Relaxed surfaces of Ba13Ra3O16 (Im-3m)

Miller indices refer to the conventional cell with roughly a = 11.2 Å. A slab's termination, or an adsorbate's site, needn't be the most stable one. Unless it was free, the lattice is the bulk crystal's, which may come from another functional.

A (100) slab (26 Ba, 32 O and 6 Ra atoms), relaxed in r2SCAN with the first 32 atoms held:
64
Lattice="11.1626 0 0 0 11.1626 0 0 0 24.3331" pbc="T T F"
Ra 0 0 10.792
O 2.791 0 10.792
Ra 5.581 0 10.792
O 8.372 0 10.792
O 0 2.791 10.792
Ba 2.799 2.799 10.792
O 5.581 2.832 10.792
Ba 8.364 2.799 10.792
Ra 0 5.581 10.792
O 2.832 5.581 10.792
Ba 5.581 5.581 10.792
O 8.331 5.581 10.792
O 5.581 8.331 10.792
O 0 8.372 10.792
Ba 2.799 8.364 10.792
Ba 8.364 8.364 10.792
O 5.581 5.581 13.541
O 0 0 13.624
Ba 2.783 0 13.591
O 5.581 0 13.582
Ba 8.38 0 13.591
Ba 0 2.783 13.591
O 2.791 2.791 13.582
Ba 5.581 2.799 13.574
O 8.372 2.791 13.582
O 0 5.581 13.582
Ba 2.799 5.581 13.574
Ba 8.364 5.581 13.574
Ba 0 8.38 13.591
O 2.791 8.372 13.582
Ba 5.581 8.364 13.574
O 8.372 8.372 13.582
O 0 0 8.092
Ba 2.792 0 8.057
O 5.581 0 8.1
Ba 8.371 0 8.057
Ba 0 2.792 8.057
Ba 5.581 2.804 8.077
O 0 5.581 8.1
Ba 2.804 5.581 8.077
Ba 8.359 5.581 8.077
Ba 0 8.371 8.057
Ba 5.581 8.359 8.077
O 2.792 2.792 8.206
O 8.371 2.792 8.206
O 5.581 5.581 8.154
O 2.792 8.371 8.206
O 8.371 8.371 8.206
O 2.751 0 16.177
O 8.411 0 16.177
O 0 2.751 16.177
Ba 2.778 2.778 16.249
O 5.581 2.786 16.172
Ba 8.385 2.778 16.249
O 2.786 5.581 16.172
O 8.377 5.581 16.172
O 0 8.411 16.177
Ba 2.778 8.385 16.249
O 5.581 8.377 16.172
Ba 8.385 8.385 16.249
Ba 0 0 16.312
Ra 5.581 0 16.393
Ra 0 5.581 16.393
Ra 5.581 5.581 16.403

A (310) slab (39 Ba, 48 O and 9 Ra atoms), relaxed in r2SCAN with the first 32 atoms held:
96
Lattice="11.1626 0 0 -5.5813 17.6497 0 0 0 25.6715" pbc="T T F"
O 2.791 0 11.495
Ba 5.581 0.01 11.49
O 8.372 0 11.495
O -2.791 8.825 11.495
Ra 0 8.825 11.495
O 2.791 8.825 11.495
Ra 5.581 8.825 11.495
Ba 5.581 17.639 11.5
O 5.581 2.66 12.339
O 0 2.647 12.378
Ba 2.799 2.65 12.37
Ba 8.364 2.65 12.37
Ba -2.799 11.48 12.38
O 0 11.472 12.378
Ba 2.799 11.48 12.38
O 5.581 11.511 12.391
Ba 5.581 5.29 13.25
Ba 0 5.3 13.27
O 2.791 5.295 13.26
O 8.372 5.295 13.26
O -2.832 14.12 13.26
Ra 0 14.12 13.26
O 2.832 14.12 13.26
Ba 5.581 14.12 13.26
O 5.581 7.942 14.143
O 5.581 16.728 14.13
Ba -2.799 16.76 14.14
O 0 16.767 14.143
Ba 2.799 16.76 14.14
O 0 7.929 14.182
Ba 2.783 7.94 14.15
Ba 8.38 7.94 14.15
Ba 0 7.403 7.941
Ba 5.581 7.379 7.939
Ra 0 16.13 7.873
Ra 5.581 16.123 7.88
O 2.794 7.442 8.202
O 8.369 7.442 8.202
O -2.789 16.23 8.219
O 2.789 16.23 8.219
Ba 2.802 0.946 8.937
Ba 8.361 0.946 8.937
O 0 9.741 8.903
O 5.581 9.729 8.906
Ba -2.798 9.822 8.871
Ba 2.798 9.822 8.871
O 0 0.81 8.997
O 5.581 0.848 9.006
Ra 0 3.491 9.749
Ba 5.581 3.481 9.815
Ba 0 12.3 9.831
Ba 5.581 12.316 9.849
O 2.829 3.451 10.034
O 8.333 3.451 10.034
O -2.788 12.28 10.031
O 2.788 12.28 10.031
O 0 6.21 10.14
O 5.581 6.159 10.13
O 0 14.98 10.185
O 5.581 14.973 10.22
Ba 2.801 6.175 10.4
Ba 8.361 6.175 10.4
Ba -2.792 14.978 10.436
Ba 2.792 14.978 10.436
Ra 0 1.773 15.231
Ra 5.581 1.765 15.242
Ba 0 10.61 15.221
Ba 5.581 10.594 15.218
O -2.785 10.579 15.417
O 2.785 10.579 15.417
O 2.786 1.773 15.533
O 8.377 1.773 15.533
O 0 4.544 15.619
O 5.581 4.522 15.595
O 5.581 13.29 15.628
O 0 13.274 15.684
Ba 2.78 4.489 15.792
Ba 8.382 4.489 15.792
Ba -2.816 13.278 15.799
Ba 2.816 13.278 15.799
O 2.76 7.096 16.643
O 8.403 7.096 16.643
O -2.79 15.877 16.612
O 2.79 15.877 16.612
Ba 5.581 15.757 16.739
Ba 0 6.988 16.752
Ba 0 15.753 16.766
Ra 5.581 6.938 16.874
O 0 9.381 17.441
O 5.581 9.42 17.448
O 0 0.442 17.516
O 5.581 0.444 17.53
Ba -2.765 9.442 17.648
Ba 2.765 9.442 17.648
Ba 2.787 0.526 17.713
Ba 8.376 0.526 17.713
